Relaxed surfaces of GeAsCuS (Pca21)

Miller indices refer to the conventional cell with roughly a = 6.7 Å, b = 7.7 Å, c = 6.3 Å. A slab's termination, or an adsorbate's site, needn't be the most stable one. Unless it was free, the lattice is the bulk crystal's, which may come from another functional.

A (010) slab with C added as an adsorbate (4 As, 1 C, 4 Cu, 4 Ge and 4 S atoms), relaxed in RPBE with the first 8 atoms held:
17
Lattice="6.4893 0 0 0 6.7915 0 0 0 20.2024" pbc="T T F"
S 2.456 0.432 5.863
S 5.701 2.963 5.863
Cu 0.357 1.075 6.255
Cu 3.601 2.32 6.255
As 2.362 3.881 7.667
As 5.607 6.306 7.667
Ge 6.323 3.907 7.837
Ge 3.078 6.28 7.837
Ge 6.297 0.408 9.926
Ge 3.063 2.853 9.858
As 5.601 2.884 10.009
As 2.387 0.446 10.054
Cu 3.705 5.608 11.414
Cu 0.261 4.461 11.513
C 5.533 6.163 11.546
S 2.415 3.796 11.822
S 0 6.231 12.944

A (010) slab with C added as an adsorbate (4 As, 1 C, 4 Cu, 4 Ge and 4 S atoms), relaxed in RPBE with the first 8 atoms held:
17
Lattice="6.4893 0 0 0 6.7915 0 0 0 20.2024" pbc="T T F"
S 2.456 0.432 5.863
S 5.701 2.963 5.863
Cu 0.357 1.075 6.255
Cu 3.601 2.32 6.255
As 2.362 3.881 7.667
As 5.607 6.306 7.667
Ge 6.323 3.907 7.837
Ge 3.078 6.28 7.837
Ge 3.035 2.835 9.839
Ge 6.33 0.477 9.895
As 2.383 0.436 10.049
As 5.56 2.896 10.013
Cu 0.201 4.551 11.392
C 5.855 6.261 11.613
S 2.364 3.866 11.775
Cu 4.088 5.289 11.79
S 5.083 0.307 12.856

A (010) slab (4 As, 4 Cu, 4 Ge and 4 S atoms), relaxed in RPBE with the first 8 atoms held:
16
Lattice="6.4893 0 0 0 6.7915 0 0 0 20.2024" pbc="T T F"
S 2.456 0.432 5.863
S 5.701 2.963 5.863
Cu 0.357 1.075 6.255
Cu 3.601 2.32 6.255
As 2.362 3.881 7.667
As 5.607 6.306 7.667
Ge 6.323 3.907 7.837
Ge 3.078 6.28 7.837
Ge 6.32 0.51 9.866
Ge 3.076 2.881 9.865
As 2.361 0.482 10.034
As 5.606 2.912 10.034
Cu 0.362 4.473 11.44
Cu 3.598 5.715 11.444
S 2.459 3.822 11.844
S 5.699 6.357 11.845
